Relaxed surfaces of Ni2B (I4/mcm)

Miller indices refer to the conventional cell with roughly a = 4.9 Å, c = 4.2 Å. A slab's termination, or an adsorbate's site, needn't be the most stable one. Unless it was free, the lattice is the bulk crystal's, which may come from another functional.

A (211) slab with O added as an adsorbate (B16Ni32O), relaxed in RPBE with the first 24 atoms held:
49
Lattice="3.3472 6.5542 0 -4.9407 6.5542 0 0 0 20.9343" pbc="T T F"
B -2.422 4.217 5.97
B 1.722 4.217 5.97
Ni -0.348 4.575 6.129
Ni -4.484 7.438 6.069
Ni -0.34 7.438 6.069
Ni -1.145 11.129 6.129
Ni -1.508 2.395 6.224
Ni -2.305 8.949 6.224
B 0.626 2.848 6.462
Ni -2.414 6.176 6.544
Ni 1.73 6.176 6.544
B -0.17 9.402 6.462
B -0.591 1.089 7.773
B -1.387 7.643 7.773
Ni -2.538 4.208 7.996
Ni 1.606 4.208 7.996
Ni -0.397 5.816 8.207
Ni -3.401 8.006 8.21
Ni 0.743 8.006 8.21
Ni -1.194 12.37 8.207
Ni -0.483 3.085 8.51
Ni -1.28 9.639 8.51
B -2.422 6.204 8.661
B 1.722 6.204 8.661
B 0.509 4.55 9.77
B -0.291 11.121 9.757
Ni -0.611 1.094 9.907
Ni -1.406 7.654 9.889
Ni -1.514 4.921 10.211
Ni -3.437 9.3 10.212
Ni 0.703 9.292 10.203
Ni -2.305 11.512 10.249
Ni 0.638 6.552 10.434
Ni -3.494 6.564 10.514
B -0.518 3.083 10.691
B -1.337 9.653 10.668
B -2.478 8.019 11.75
B 1.557 7.988 11.811
Ni -0.273 11.098 11.838
Ni 0.47 4.602 11.888
Ni 0.374 1.851 12.182
Ni -1.558 6.242 12.237
Ni -0.412 8.423 12.21
Ni -1.595 3.358 12.376
Ni 2.411 6.233 12.385
Ni -2.39 9.931 12.372
B 0.447 6.589 12.457
B -3.502 6.467 12.723
O -4.395 6.872 13.629

A (211) slab with O added as an adsorbate (B16Ni32O), relaxed in RPBE with the first 24 atoms held:
49
Lattice="3.3472 6.5542 0 -4.9407 6.5542 0 0 0 20.9343" pbc="T T F"
B -2.422 4.217 5.97
B 1.722 4.217 5.97
Ni -0.348 4.575 6.129
Ni -4.484 7.438 6.069
Ni -0.34 7.438 6.069
Ni -1.145 11.129 6.129
Ni -1.508 2.395 6.224
Ni -2.305 8.949 6.224
B 0.626 2.848 6.462
Ni -2.414 6.176 6.544
Ni 1.73 6.176 6.544
B -0.17 9.402 6.462
B -0.591 1.089 7.773
B -1.387 7.643 7.773
Ni -2.538 4.208 7.996
Ni 1.606 4.208 7.996
Ni -0.397 5.816 8.207
Ni -3.401 8.006 8.21
Ni 0.743 8.006 8.21
Ni -1.194 12.37 8.207
Ni -0.483 3.085 8.51
Ni -1.28 9.639 8.51
B -2.422 6.204 8.661
B 1.722 6.204 8.661
B 0.516 4.565 9.781
B -0.286 11.103 9.756
Ni -0.628 1.096 9.88
Ni -1.397 7.646 9.9
Ni -1.5 4.922 10.215
Ni -3.444 9.289 10.225
Ni 0.698 9.322 10.185
Ni -2.325 11.489 10.209
Ni -3.517 6.55 10.428
B -0.531 3.07 10.646
Ni 0.655 6.541 10.579
B -1.312 9.657 10.65
Ni 0.493 4.528 11.901
B -2.527 7.943 11.933
Ni -0.257 11.112 11.862
Ni -0.443 8.392 12.126
Ni -1.59 6.182 12.242
Ni 2.708 6.162 12.249
Ni 0.418 1.845 12.26
Ni -1.58 3.269 12.349
B -3.604 6.556 12.445
Ni -2.361 9.925 12.357
B 0.417 6.429 12.684
B 1.855 7.95 12.939
O 1.034 7.145 13.774
